Relaxed point defects in Mg2ZnSeS2 (Cmc21)

Each is one defect in a periodic cell, named by the atoms that it adds and removes. Nearby atoms may have rearranged, and its site needn't be the most stable one. Unless it was free, the lattice is the bulk crystal's, which may come from another functional.

Mg in place of one S atom (Mg17S15Se8Zn8, charge -1, atomic moments summing to 0.3 μB), relaxed in r2SCAN:
48
Lattice="0 6.9721 -6.5313 0 6.9721 6.5313 11.9911 0 0" pbc="T T T"
Se 0.104 4.651 -4.151
Se 5.92 8.066 -4.204
S 7.948 4.623 -4.119
S 4.019 4.665 -4.097
S 10.049 8.097 -4.124
Mg 0.443 8.923 -3.785
Zn 5.984 5.743 -3.42
Mg 9.953 5.804 -3.331
Mg 2.159 6.18 -3.322
Mg 3.682 9.153 -3.31
Mg 8.038 9.254 -3.317
Zn 1.81 10.43 -2.114
Se 11.973 2.339 -1.007
Se 6.019 5.813 -0.952
S 3.988 2.207 -0.856
S 10.001 5.738 -0.873
S 7.947 9.219 -0.852
Se 11.888 9.268 -0.867
S 1.951 12.695 -0.895
Se 6.01 12.793 -0.947
S 7.942 2.247 -0.819
S 1.965 5.7 -0.846
S 4.118 9.232 -0.769
S 10.025 12.713 -0.838
Zn 11.981 4.662 -0.18
Zn 5.961 1.17 -0.135
Mg 3.965 4.535 -0.083
Mg 2.063 8.021 -0.117
Zn 6.023 8.116 -0.074
Mg 9.962 1.085 -0.031
Mg 8.04 4.553 -0.023
Mg 9.869 8.005 0.021
Mg 8.035 11.524 -0.039
Mg 3.986 11.55 -0.006
Zn 11.946 11.631 -0.039
Mg 1.967 1.091 0.171
S 4.141 4.593 2.34
Se 11.946 4.592 2.264
S 7.983 4.612 2.429
Se 6.002 8.042 2.378
S 1.964 8.13 2.354
S 10.013 8.132 2.451
Zn 6.022 5.698 3.114
Mg 2.111 5.802 3.057
Zn 0.019 9.25 3.079
Mg 9.96 5.806 3.236
Mg 3.915 9.314 3.221
Mg 8.033 9.3 3.268

Mg in place of one S atom (Mg17S15Se8Zn8, charge -3, atomic moments summing to 0.4 μB), loosely relaxed in r2SCAN:
48
Lattice="0 6.9721 -6.5313 0 6.9721 6.5313 11.9911 0 0" pbc="T T T"
Zn 1.293 7.75 -4.18
Se 5.816 8.021 -4.179
S 4.118 4.548 -4.144
Se 0.133 4.338 -4.044
S 8.064 4.689 -3.991
S 9.683 8.331 -3.984
Mg 3.463 9.019 -3.487
Zn 6.072 5.675 -3.443
Mg 10.977 6.42 -3.155
Mg 7.726 9.377 -3.181
Mg 2.141 5.632 -3.103
Mg 11.76 9.378 -3.056
Se 0.042 2.345 -0.953
S 2.133 12.782 -0.998
S 4.16 2.3 -0.946
Se 6.023 5.851 -0.926
S 3.944 9.197 -0.916
Se 6.096 12.777 -0.874
S 7.988 2.309 -0.773
S 10.108 5.826 -0.848
S 7.865 9.303 -0.733
S 10.142 12.853 -0.662
S 2.036 5.64 -0.643
Se 11.823 9.515 -0.583
Mg 1.847 8.067 -0.212
Zn 6.037 1.172 -0.089
Zn 11.979 4.626 -0.087
Zn 5.887 8.178 -0.118
Mg 3.95 11.517 -0.082
Mg 2.206 1.127 0.002
Mg 8.115 4.645 -0.04
Mg 4.056 4.518 0.055
Mg 9.906 8.092 0.054
Mg 8.201 11.609 0.141
Mg 10.027 1.186 0.154
Zn 0.369 13.073 0.691
S 1.962 8.041 2.331
Se 11.893 4.703 2.372
Se 5.983 8.013 2.353
S 4.094 4.501 2.477
S 7.945 4.685 2.455
S 9.896 8.08 2.515
Mg 2.088 5.753 3.133
Zn 11.953 9.027 3.131
Zn 5.974 5.7 3.194
Mg 3.905 9.233 3.156
Mg 7.995 9.385 3.296
Mg 9.902 5.852 3.445

Mg in place of one Se atom (Mg17S16Se7Zn8, charge +4), relaxed in r2SCAN:
48
Lattice="0 6.9721 -6.5313 0 6.9721 6.5313 11.9911 0 0" pbc="T T T"
Zn 0.065 9.165 -4.473
Se 5.72 7.934 -4.237
S 1.986 8.105 -4.112
S 4.057 4.598 -4.015
Se 0.011 4.66 -4.013
S 7.987 4.75 -4.019
S 9.971 8.247 -3.984
Mg 7.654 9.2 -3.542
Zn 5.978 5.689 -3.313
Mg 3.883 9.401 -3.271
Mg 2.135 5.828 -3.178
Mg 9.933 5.888 -3.11
Mg 9.956 10.425 -2.471
S 8.109 9.393 -1.037
S 4.111 2.308 -0.877
Se 6.1 5.872 -0.872
S 10.093 12.579 -0.853
Se 6.017 12.807 -0.935
S 4.047 9.292 -0.818
S 2.033 12.7 -0.768
S 7.937 2.237 -0.724
Se 0.012 2.33 -0.722
S 1.964 5.735 -0.721
S 10.055 5.795 -0.67
Zn 5.95 8.171 -0.174
Zn 5.951 1.145 -0.134
Mg 2.235 1.086 -0.038
Mg 9.877 1.056 -0.004
Mg 8.084 4.523 0.05
Mg 4.035 4.567 -0.018
Zn 0.009 4.721 0.007
Mg 4.034 11.571 0.098
Mg 7.969 11.606 0.104
Mg 2.461 7.851 0.234
Zn 0.105 12.2 0.232
Mg 9.265 7.813 0.317
Se 6.184 8.058 2.263
S 4.11 4.702 2.431
S 8.127 4.631 2.548
S 10.062 8.395 2.49
Se 11.949 4.569 2.573
S 1.982 8.126 2.558
Zn 6.06 5.759 3.172
Mg 9.977 6.168 3.223
Zn 0.105 9.296 3.218
Mg 4.077 9.267 3.24
Mg 2.138 5.802 3.329
Mg 8.022 9.46 3.385

Mg in place of one Se atom (Mg17S16Se7Zn8, charge -2), relaxed in r2SCAN:
48
Lattice="0 6.9721 -6.5313 0 6.9721 6.5313 11.9911 0 0" pbc="T T T"
Se 6.13 8.026 -4.28
Se 11.904 4.524 -4.215
S 3.995 4.616 -4.128
S 7.911 4.67 -4.126
S 2.023 8.165 -4.094
S 10.086 8.189 -4.077
Mg 4.099 9.374 -3.622
Zn 5.946 5.738 -3.444
Mg 1.972 5.804 -3.427
Mg 9.911 5.88 -3.308
Mg 8.105 9.304 -3.221
Zn 11.894 9.513 -2.932
Mg 1.907 8.57 -1.344
S 4.325 9.254 -1.215
Se 6.002 5.846 -0.976
S 1.867 6.023 -0.97
Se 5.777 12.768 -0.92
S 7.934 2.306 -0.825
S 9.939 5.95 -0.847
S 8.111 9.254 -0.771
S 9.977 12.687 -0.807
S 1.824 12.819 -0.815
S 4.024 2.409 -0.748
Se 11.902 2.527 -0.729
Mg 0.021 11.06 -0.571
Zn 5.977 1.146 -0.199
Zn 11.918 4.956 -0.168
Zn 6.114 8.179 -0.206
Mg 1.996 1.173 -0.055
Mg 3.832 4.808 -0.122
Mg 7.92 11.593 -0.076
Mg 9.921 1.073 0.013
Mg 8.045 4.629 -0.004
Mg 3.358 11.118 0.022
Mg 10.389 8.314 0.097
Zn 0.985 9.231 0.92
Se 11.879 4.744 2.263
S 3.929 4.761 2.318
Se 5.896 8.087 2.297
S 7.86 4.644 2.454
S 9.873 8.151 2.603
S 1.833 8.196 2.862
Zn 5.893 5.767 3.172
Mg 1.936 5.828 3.298
Mg 9.832 5.856 3.303
Mg 3.89 9.335 3.326
Mg 7.913 9.348 3.254
Zn 11.764 9.265 3.413

Mg in place of one Se atom (Mg17S16Se7Zn8, charge -4), relaxed in r2SCAN:
48
Lattice="0 6.9721 -6.5313 0 6.9721 6.5313 11.9911 0 0" pbc="T T T"
S 2.337 7.955 -4.356
S 4.047 4.637 -4.153
S 7.941 4.619 -4.133
Se 6.185 8.144 -4.103
S 10.09 8.142 -4.09
Se 0.005 4.652 -4.021
Zn 5.998 5.772 -3.447
Mg 9.901 5.893 -3.308
Mg 4.02 9.299 -3.269
Mg 2.084 5.828 -3.226
Zn 0.578 8.837 -3.021
Mg 8.398 9.492 -2.959
Mg 10.984 10.08 -1.533
Se 5.884 5.857 -0.966
S 4.099 2.4 -0.867
Se 11.986 2.5 -0.903
S 9.852 5.718 -0.854
Se 6.091 12.782 -0.851
S 7.882 2.332 -0.822
S 1.964 5.947 -0.815
S 3.792 9.267 -0.846
S 7.715 9.093 -0.611
S 10.123 12.926 -0.631
Mg 1.177 8.564 -0.313
Mg 2.071 1.244 -0.179
Zn 11.955 4.913 -0.146
Zn 5.698 8.177 -0.083
Mg 8.292 11.43 -0.113
Mg 3.92 11.587 -0.102
Zn 5.992 1.184 -0.039
Mg 7.902 4.622 0.004
Mg 3.856 4.68 -0.018
Zn 0.615 11.304 -0.007
Mg 9.939 1.248 0.052
Mg 10.082 8.007 0.153
Se 11.979 4.596 2.26
S 1.844 8.25 2.328
S 3.986 4.648 2.429
S 7.847 4.692 2.427
Se 5.862 8.036 2.42
S 9.921 8.011 2.666
Mg 1.944 5.926 3.099
Zn 5.924 5.726 3.216
Zn 11.885 9.248 3.164
Mg 3.828 9.322 3.216
Mg 7.961 9.292 3.253
Mg 9.931 5.613 3.489
S 2.185 6.017 5.511

Mg in place of one Se atom (Mg17S16Se7Zn8, charge +3, atomic moments summing to 0.3 μB), relaxed in r2SCAN:
48
Lattice="0 6.9721 -6.5313 0 6.9721 6.5313 11.9911 0 0" pbc="T T T"
Zn 0.081 9.161 -4.424
Se 5.82 7.983 -4.221
Se -0.001 4.608 -4.064
S 2.01 8.092 -4.108
S 4.041 4.616 -4.038
S 7.968 4.744 -4.034
S 9.996 8.232 -3.975
Mg 7.754 9.249 -3.424
Zn 5.966 5.712 -3.323
Mg 3.921 9.378 -3.267
Mg 2.095 5.806 -3.207
Mg 9.943 5.862 -3.147
Mg 10.273 10.304 -2.141
Se 6.038 5.872 -0.885
S 8.104 9.351 -0.937
S 10.024 12.656 -0.858
Se 5.977 12.838 -0.923
S 4.059 2.301 -0.849
S 7.932 2.309 -0.755
S 4.083 9.282 -0.815
S 1.957 12.651 -0.78
Se 0.011 2.336 -0.713
S 1.941 5.769 -0.743
S 10.058 5.841 -0.698
Zn 5.964 1.197 -0.131
Zn 6.023 8.163 -0.115
Mg 2.188 1.029 -0.036
Mg 9.851 1.092 0.007
Mg 3.992 4.582 -0.014
Zn 11.977 4.73 -0.04
Mg 8.052 4.615 0.059
Mg 9.907 8.1 0.135
Mg 3.993 11.568 0.065
Mg 7.943 11.615 0.078
Zn 0.014 11.856 0.093
Mg 2.372 7.934 0.177
Se 6.091 8.07 2.322
S 4.071 4.684 2.432
S 8.036 4.633 2.538
Se 11.928 4.575 2.53
S 1.954 8.123 2.538
S 10.063 8.338 2.522
Zn 6.018 5.759 3.173
Mg 9.88 6.079 3.188
Mg 2.106 5.796 3.318
Zn 0.073 9.272 3.267
Mg 4.02 9.286 3.257
Mg 8.003 9.434 3.336

Mg in place of one Se atom (Mg17S16Se7Zn8, charge -1, atomic moments summing to 0.3 μB), loosely relaxed in r2SCAN:
48
Lattice="0 6.9721 -6.5313 0 6.9721 6.5313 11.9911 0 0" pbc="T T T"
Se 6.073 8.042 -4.264
S 4.025 4.606 -4.153
S 7.921 4.678 -4.134
S 1.989 8.125 -4.057
S 10.015 8.171 -4.075
Mg 4.043 9.366 -3.561
Zn 5.958 5.741 -3.434
Mg 1.988 5.759 -3.427
Mg 9.915 5.867 -3.299
Mg 8.047 9.336 -3.266
Zn 11.718 9.458 -2.881
Mg 1.788 8.45 -1.381
S 4.139 9.302 -1.119
S 1.853 5.944 -0.962
Se 5.968 5.867 -0.975
Se 5.915 12.858 -0.964
S 7.936 2.339 -0.872
S 9.993 5.956 -0.839
S 7.977 9.279 -0.821
S 1.867 12.677 -0.777
S 10 12.727 -0.845
S 3.994 2.378 -0.73
Se 11.892 2.474 -0.681
Mg 11.928 11.039 -0.5
Zn 5.984 1.242 -0.17
Zn 5.986 8.202 -0.223
Mg 3.829 4.773 -0.092
Zn 11.928 4.882 -0.109
Mg 10.201 8.354 -0.069
Mg 3.868 11.491 -0.096
Mg 7.991 11.604 -0.072
Mg 1.982 1.087 -0.032
Mg 9.873 1.081 0.021
Mg 8.045 4.667 -0.046
Zn 1.094 9.175 0.996
Se 11.905 4.679 2.326
S 3.961 4.755 2.35
Se 5.917 8.099 2.276
Se 11.905 11.468 2.315
S 7.889 4.671 2.408
S 9.965 8.177 2.473
S 1.843 8.187 2.959
Zn 5.938 5.784 3.107
Mg 7.97 9.338 3.198
Mg 1.957 5.798 3.32
Mg 9.862 5.884 3.253
Mg 3.936 9.331 3.346
Zn 11.764 9.288 3.48

Mg in place of one Se atom (Mg17S16Se7Zn8, charge -3, atomic moments summing to 0.3 μB), relaxed in r2SCAN:
48
Lattice="0 6.9721 -6.5313 0 6.9721 6.5313 11.9911 0 0" pbc="T T T"
Se 6.179 8.023 -4.274
S 4.02 4.536 -4.209
Se 11.85 4.623 -4.14
S 7.927 4.676 -4.114
S 2.202 8.038 -4.139
S 10.064 8.231 -4.038
Mg 4.147 9.362 -3.619
Mg 2.033 5.717 -3.455
Zn 5.932 5.713 -3.488
Mg 9.882 5.951 -3.245
Mg 8.114 9.342 -3.191
Zn 11.629 9.574 -2.491
Mg 1.883 8.36 -1.544
S 4.272 9.235 -1.212
S 1.957 5.858 -1.009
Se 6.005 5.867 -1.004
S 1.809 12.834 -0.851
Se 5.794 12.796 -0.918
S 4.063 2.372 -0.77
S 7.935 2.379 -0.829
Se 11.948 2.506 -0.792
S 9.959 5.953 -0.798
S 9.889 12.86 -0.775
S 8.075 9.284 -0.749
Mg 11.845 11.288 -0.362
Zn 6.026 1.145 -0.198
Zn 6.079 8.211 -0.22
Mg 3.901 4.742 -0.107
Zn 11.962 4.933 -0.144
Mg 7.915 11.635 -0.064
Mg 2.028 1.155 -0.042
Mg 8.044 4.682 0.009
Mg 10.402 8.366 0.035
Mg 3.045 10.918 0.048
Mg 9.921 1.2 0.061
Zn 0.891 9.155 0.687
Se 11.907 4.69 2.28
S 3.977 4.757 2.331
Se 5.93 8.085 2.288
S 7.891 4.668 2.465
S 9.895 8.155 2.578
S 1.863 8.195 2.735
Zn 5.939 5.789 3.2
Mg 7.95 9.35 3.25
Mg 1.934 5.84 3.262
Mg 9.9 5.861 3.313
Mg 3.903 9.293 3.314
Zn 11.822 9.28 3.307

Zn in place of one S atom (Mg16S15Se8Zn9, charge +4), relaxed in r2SCAN:
48
Lattice="0 6.9721 -6.5313 0 6.9721 6.5313 11.9911 0 0" pbc="T T T"
Se 11.917 4.629 -4.269
Se 5.885 8.082 -4.238
S 9.994 8.095 -4.229
S 7.845 4.705 -4.103
S 3.996 4.753 -4.032
Mg 8.012 9.281 -3.457
Zn 5.963 5.818 -3.328
Mg 9.853 5.832 -3.32
Zn 11.413 9.523 -3.298
Mg 1.939 5.409 -3.076
Mg 4.495 9.726 -3.031
Se 11.958 2.505 -1.04
S 7.983 9.363 -0.987
Se 11.867 9.422 -0.964
Se 5.915 12.758 -0.952
S 4.077 2.201 -0.901
S 7.894 2.303 -0.864
S 9.939 5.814 -0.893
Se 5.852 5.912 -0.86
S 1.902 12.682 -0.881
S 9.972 12.799 -0.899
S 1.965 5.934 -0.695
S 3.944 9.238 -0.698
Zn 1.837 8.248 -0.574
Zn 6.027 1.123 -0.179
Mg 9.938 1.168 -0.152
Zn 11.858 4.781 -0.177
Zn 6.224 8.231 -0.219
Zn 11.896 11.797 -0.167
Mg 3.912 4.388 -0.117
Mg 7.973 4.609 -0.057
Mg 9.85 8.076 -0.051
Mg 8.017 11.632 -0.022
Mg 3.86 11.65 0.082
Mg 3.908 7.106 1.07
Se 11.9 4.613 2.243
S 4.015 4.824 2.315
Se 6.023 8.086 2.257
S 7.92 4.647 2.379
S 9.993 8.174 2.368
S 2.074 8.104 2.542
Zn 11.883 9.296 3.036
Mg 1.914 5.7 3.246
Zn 6.107 5.785 3.178
Mg 9.861 5.888 3.199
Mg 4.091 9.444 3.24
Mg 8.088 9.412 3.253
Mg 1.997 8.068 5.373

Zn in place of one S atom (Mg16S15Se8Zn9, charge -2), relaxed in r2SCAN:
48
Lattice="0 6.9721 -6.5313 0 6.9721 6.5313 11.9911 0 0" pbc="T T T"
Zn 1.653 8.054 -4.295
Se 6.004 8.064 -4.186
S 4.211 4.57 -4.1
Se 0.261 4.87 -4.124
S 8.066 4.674 -4.039
S 9.87 8.212 -4.023
Zn 6.087 5.76 -3.376
Mg 10.071 5.929 -3.268
Zn 0.003 9.259 -3.249
Mg 7.953 9.362 -3.223
Mg 3.783 8.892 -3.124
Mg 2.537 6.037 -3.04
Se 0.01 2.416 -1.056
S 1.976 12.677 -1.084
S 4.109 2.262 -0.972
Se 5.969 5.852 -0.89
Se 6.016 12.833 -0.89
S 7.983 2.335 -0.783
S 10.025 5.825 -0.807
S 7.899 9.298 -0.766
S 10.022 12.857 -0.751
S 4.083 9.342 -0.697
Se 11.842 9.499 -0.729
S 1.983 5.677 -0.628
Mg 1.985 8.121 -0.301
Mg 2.095 1.022 -0.202
Zn 6.014 1.223 -0.111
Zn 11.953 4.645 -0.059
Mg 8.046 4.645 0.016
Mg 9.894 8.125 0.043
Zn 5.964 8.169 -0.044
Mg 8.071 11.608 0.043
Mg 3.908 11.67 0.009
Zn 0.053 11.828 -0.041
Mg 10.034 1.222 0.085
Mg 3.972 4.466 0.05
S 1.931 8.158 2.288
Se 11.8 4.661 2.366
Se 6.023 7.951 2.397
S 3.999 4.416 2.483
S 7.935 4.693 2.477
S 10.001 8.249 2.474
Mg 1.99 5.776 3.001
Zn 0.045 9.41 3.028
Mg 3.946 9.244 3.119
Zn 5.895 5.6 3.185
Mg 9.889 5.962 3.327
Mg 8.007 9.345 3.304

Zn in place of one S atom (Mg16S15Se8Zn9, charge -4), relaxed in r2SCAN:
48
Lattice="0 6.9721 -6.5313 0 6.9721 6.5313 11.9911 0 0" pbc="T T T"
Se 5.923 8.063 -4.168
Se 0.079 4.427 -4.098
S 4.179 4.488 -4.088
S 9.795 8.377 -4.096
S 8.024 4.719 -4.007
Zn 1.655 7.907 -3.842
Zn 6.059 5.72 -3.401
Zn 0.116 9.515 -3.431
Mg 3.701 9.179 -3.334
Mg 2.226 5.656 -3.211
Mg 11.341 6.747 -3.168
Mg 7.872 9.357 -3.204
Mg 1.892 8.017 -1.245
S 4.017 2.202 -0.859
Se 11.974 2.321 -0.939
Se 5.998 5.856 -0.89
S 10.129 5.901 -0.935
S 1.972 12.706 -0.941
Se 6.029 12.81 -0.87
S 7.923 2.351 -0.798
S 4.051 9.302 -0.797
Se 11.779 9.503 -0.789
S 2.037 5.547 -0.681
S 7.883 9.295 -0.745
S 10.004 12.82 -0.73
Zn 5.971 1.207 -0.084
Zn 11.967 4.647 -0.13
Mg 8.15 4.697 -0.092
Zn 5.905 8.201 -0.06
Mg 3.905 11.568 0.007
Zn 0.053 11.754 0.044
Mg 9.942 1.188 0.077
Mg 4.018 4.461 0.066
Mg 9.902 8.116 0.075
Mg 8.072 11.59 0.144
Mg 1.985 1.007 0.247
Se 11.812 4.842 2.317
S 1.929 8.066 2.345
S 7.922 4.683 2.417
Se 5.997 8.048 2.401
S 4.107 4.606 2.492
S 9.883 8.152 2.514
Mg 2.032 5.795 3.133
Zn 0.011 9.094 3.123
Zn 5.995 5.742 3.188
Mg 3.846 9.182 3.223
Mg 7.979 9.439 3.285
Mg 9.816 5.897 3.374

Zn in place of one S atom (Mg16S15Se8Zn9, charge +3, atomic moments summing to 0.4 μB), relaxed in r2SCAN:
48
Lattice="0 6.9721 -6.5313 0 6.9721 6.5313 11.9911 0 0" pbc="T T T"
Se 0.003 4.652 -4.184
Se 5.92 8.07 -4.215
S 9.937 8.124 -4.176
S 7.901 4.677 -4.121
S 4.026 4.723 -4.039
Zn 6.007 5.779 -3.37
Mg 7.969 9.337 -3.363
Mg 9.889 5.832 -3.308
Mg 4.086 9.462 -3.254
Mg 2.043 5.743 -3.182
Zn 11.415 9.512 -3.237
Zn 1.963 8.202 -1.54
Se 5.952 12.784 -0.957
S 7.903 2.293 -0.885
Se 11.94 2.502 -0.944
S 9.976 5.809 -0.874
Se 5.929 5.886 -0.909
S 8.01 9.325 -0.906
Se 11.967 9.384 -0.924
S 10.023 12.783 -0.859
S 4.074 2.225 -0.796
S 3.98 9.231 -0.758
S 1.94 12.684 -0.778
S 2.005 5.955 -0.677
Zn 6.166 8.209 -0.253
Zn 6.046 1.132 -0.14
Mg 9.923 1.159 -0.102
Mg 3.957 4.465 -0.121
Mg 8.01 4.593 -0.054
Zn 11.907 4.802 -0.143
Zn 11.938 11.749 -0.094
Mg 9.925 8.07 -0.028
Mg 8.036 11.62 -0.036
Mg 3.932 11.609 0.064
Mg 3.555 7.312 0.978
Se 5.891 8.045 2.231
Se 11.915 4.62 2.292
S 3.977 4.782 2.334
S 7.932 4.677 2.388
S 9.992 8.194 2.4
S 2.015 8.109 2.765
Zn 6.034 5.732 3.149
Zn 11.885 9.314 3.124
Mg 9.876 5.904 3.231
Mg 8.004 9.359 3.21
Mg 1.933 5.681 3.348
Mg 4.05 9.444 3.338
Mg 1.997 8.075 5.425

Zn in place of one S atom (Mg16S15Se8Zn9, charge -1, atomic moments summing to 0.4 μB), relaxed in r2SCAN:
48
Lattice="0 6.9721 -6.5313 0 6.9721 6.5313 11.9911 0 0" pbc="T T T"
Se 6.017 8.035 -4.202
S 4.228 4.547 -4.106
S 8.077 4.666 -4.057
Se 0.25 4.835 -4.14
Zn 1.668 8.048 -4.117
S 9.796 8.191 -4.087
Zn 11.811 9.302 -3.544
Zn 6.106 5.732 -3.386
Mg 10.066 5.915 -3.285
Mg 7.924 9.387 -3.222
Mg 3.898 8.937 -3.131
Mg 2.536 5.915 -3.03
Se 11.933 2.443 -1.009
S 4.05 2.275 -0.883
Se 5.972 5.848 -0.904
Se 11.945 9.445 -0.915
S 1.982 12.748 -0.943
Se 6.019 12.824 -0.894
S 7.932 2.332 -0.827
S 10.035 5.843 -0.831
S 7.917 9.298 -0.775
S 10.041 12.817 -0.786
S 4.07 9.286 -0.705
S 2.015 5.712 -0.632
Mg 1.989 1.127 -0.165
Zn 5.988 1.21 -0.129
Zn 11.964 4.704 -0.091
Mg 2.002 8.115 -0.097
Zn 0.045 11.734 -0.07
Mg 9.943 1.185 0.02
Mg 8.058 4.643 -0.012
Zn 5.993 8.158 -0.042
Mg 9.96 8.158 -0.018
Mg 3.939 11.626 -0.006
Mg 8.076 11.608 0.029
Mg 3.994 4.503 0.104
Se 11.839 4.714 2.34
Se 6.012 7.966 2.399
S 1.936 8.155 2.397
S 10.046 8.267 2.428
S 3.997 4.431 2.539
S 7.937 4.702 2.453
Mg 2.012 5.782 3.142
Zn 0.038 9.41 3.08
Zn 5.917 5.631 3.187
Mg 3.962 9.247 3.203
Mg 9.886 5.973 3.294
Mg 8.025 9.335 3.26

Zn in place of one S atom (Mg16S15Se8Zn9, charge -3, atomic moments summing to 0.4 μB), loosely relaxed in r2SCAN:
48
Lattice="0 6.9721 -6.5313 0 6.9721 6.5313 11.9911 0 0" pbc="T T T"
Se 0.14 4.495 -4.153
Se 5.935 8.047 -4.177
S 9.703 8.253 -4.152
S 4.175 4.517 -4.098
S 8.054 4.713 -4.015
Zn 1.613 7.938 -3.697
Zn 11.796 9.342 -3.633
Zn 6.088 5.702 -3.411
Mg 3.769 9.13 -3.329
Mg 7.859 9.385 -3.213
Mg 2.268 5.654 -3.098
Mg 11.246 6.667 -3.075
Mg 1.936 7.969 -0.977
S 4.02 2.216 -0.863
Se 11.966 2.348 -0.942
Se 5.993 5.865 -0.903
S 10.149 5.906 -0.885
Se 11.824 9.501 -0.919
S 1.968 12.82 -0.872
Se 6.03 12.814 -0.876
S 7.905 2.359 -0.831
S 4.056 9.304 -0.813
S 7.906 9.304 -0.76
S 10.008 12.806 -0.778
S 2.057 5.508 -0.621
Zn 5.973 1.206 -0.094
Zn 11.969 4.65 -0.065
Mg 8.134 4.7 -0.113
Zn 5.936 8.198 -0.074
Mg 9.901 1.173 -0.008
Mg 3.898 11.593 -0.008
Zn 0.045 11.735 -0.042
Mg 4.065 4.452 0.111
Mg 9.944 8.161 0.061
Mg 8.072 11.603 0.131
Mg 2.003 1.159 0.314
S 1.92 8.083 2.28
S 7.928 4.692 2.394
Se 11.849 4.751 2.37
Se 5.993 8.038 2.384
S 4.082 4.588 2.538
S 9.936 8.178 2.495
Zn 0.032 9.154 3.11
Zn 5.989 5.734 3.189
Mg 2.033 5.832 3.185
Mg 3.851 9.196 3.201
Mg 9.842 5.902 3.323
Mg 7.986 9.426 3.251

Zn in place of one Se atom (Mg16S16Se7Zn9, charge +4), relaxed in r2SCAN:
48
Lattice="0 6.9721 -6.5313 0 6.9721 6.5313 11.9911 0 0" pbc="T T T"
Se 5.826 7.995 -4.201
S 9.955 8.059 -4.18
Zn 11.988 9.025 -4.241
Se 0.024 4.636 -4.056
S 2 8.095 -4.061
S 4.036 4.602 -3.984
S 7.948 4.725 -4.046
Mg 7.855 9.194 -3.546
Zn 5.964 5.722 -3.356
Mg 3.925 9.376 -3.253
Mg 9.926 5.812 -3.176
Mg 2.109 5.812 -3.145
Zn 9.934 10.761 -2.386
S 8.477 9.512 -1.138
Se 6.07 5.842 -0.897
S 10.106 12.735 -0.899
Se 6.024 12.786 -0.893
Se 0.052 2.317 -0.777
S 4.091 2.287 -0.825
S 7.903 2.294 -0.787
S 4.002 9.278 -0.787
S 2.039 12.698 -0.751
S 1.939 5.722 -0.679
S 10.085 5.762 -0.716
Zn 5.965 1.145 -0.115
Mg 9.872 1.146 -0.101
Mg 2.215 1.075 0.006
Mg 4.016 4.547 0.012
Mg 8.077 4.567 0.038
Zn 11.987 4.632 -0.026
Zn 5.673 7.967 0.014
Mg 9.64 7.916 0.148
Mg 4.029 11.564 0.134
Mg 8.047 11.654 0.083
Mg 2.365 7.869 0.237
Zn 0.081 12.235 0.207
Se 6.088 8.031 2.348
S 10.068 8.442 2.424
S 4.069 4.68 2.458
S 8.1 4.675 2.527
Se 11.88 4.468 2.627
S 1.947 8.094 2.566
Mg 9.953 6.22 3.115
Zn 6.014 5.718 3.222
Zn 0.105 9.302 3.25
Mg 4.009 9.27 3.298
Mg 7.985 9.446 3.321
Mg 2.096 5.774 3.356

Zn in place of one Se atom (Mg16S16Se7Zn9, charge -2), relaxed in r2SCAN:
48
Lattice="0 6.9721 -6.5313 0 6.9721 6.5313 11.9911 0 0" pbc="T T T"
S 9.801 8.035 -4.361
Se 0.046 4.623 -4.196
S 7.928 4.63 -4.128
Se 5.922 8.094 -4.108
S 4.038 4.672 -4.035
S 1.83 8.242 -4
Zn 6.009 5.754 -3.359
Mg 9.952 5.823 -3.381
Mg 2.028 5.926 -3.273
Zn 11.522 9.303 -3.339
Mg 3.833 9.314 -3.167
Mg 8.069 9.271 -3.217
Zn 11.96 9.476 -1.089
S 7.877 2.285 -0.874
Se 11.98 2.419 -0.939
S 9.941 5.669 -0.939
Se 6.021 5.884 -0.885
S 10.161 12.695 -0.86
Se 6.089 12.794 -0.856
S 2.027 5.839 -0.831
S 8.067 9.187 -0.762
S 2.253 13.052 -0.752
S 4.087 2.404 -0.74
S 3.967 9.236 -0.715
Zn 0.011 4.797 -0.252
Mg 9.911 1.064 -0.234
Zn 0.518 11.55 -0.246
Zn 6.015 8.232 -0.11
Mg 8.198 11.538 -0.051
Zn 5.975 1.182 -0.049
Mg 8.021 4.553 0.008
Mg 10.272 7.907 -0.014
Mg 3.992 11.567 0.037
Mg 2.048 1.331 0.118
Mg 3.966 4.699 0.066
Mg 1.733 8.134 0.175
Se 0.018 4.67 2.162
Se 5.962 8.04 2.376
S 7.953 4.621 2.467
S 4.024 4.656 2.529
S 10.018 8.119 2.496
S 1.992 8.131 2.599
Zn 0.009 9.274 3.125
Zn 6.004 5.721 3.215
Mg 8.021 9.3 3.21
Mg 10.008 5.774 3.261
Mg 3.954 9.34 3.341
Mg 1.986 5.801 3.366

Zn in place of one Se atom (Mg16S16Se7Zn9, charge -4), relaxed in r2SCAN:
48
Lattice="0 6.9721 -6.5313 0 6.9721 6.5313 11.9911 0 0" pbc="T T T"
S 2.093 8.105 -4.206
S 10.066 8.077 -4.229
S 4.088 4.638 -4.125
S 8.029 4.569 -4.137
Se 0.066 4.652 -4.097
Se 6.149 8.097 -4.103
Zn 6.081 5.752 -3.453
Mg 2.107 5.87 -3.27
Mg 9.962 5.859 -3.315
Mg 4.012 9.268 -3.286
Zn 0.108 9.06 -3.083
Mg 8.812 9.488 -2.733
Zn 11.06 9.803 -1.132
Se 0.03 2.507 -0.972
S 7.828 2.371 -0.859
S 9.905 5.702 -0.851
Se 5.922 5.81 -0.938
S 2.179 12.921 -0.936
S 4.062 2.328 -0.83
S 1.997 5.965 -0.846
S 3.76 9.279 -0.842
Se 6.212 12.719 -0.821
S 10.159 13.07 -0.679
S 7.662 9.043 -0.598
Mg 1.228 8.547 -0.341
Zn 0.025 4.886 -0.197
Zn 0.281 11.536 -0.186
Mg 2.029 1.201 -0.075
Mg 9.904 1.365 -0.066
Zn 5.647 8.128 -0.087
Mg 8.699 11.232 -0.066
Mg 4.026 11.589 -0.082
Zn 6.009 1.113 -0.019
Mg 3.872 4.64 -0.009
Mg 7.96 4.61 0.076
Mg 9.928 7.997 0.159
Se 0.137 4.577 2.194
S 1.889 8.213 2.31
S 4.094 4.637 2.448
Se 5.877 7.979 2.418
S 8.031 4.593 2.518
S 9.979 7.961 2.654
Mg 2.057 5.906 3.143
Zn 11.92 9.247 3.078
Mg 7.996 9.239 3.219
Mg 3.853 9.307 3.239
Zn 6.082 5.664 3.266
Mg 10.153 5.508 3.535
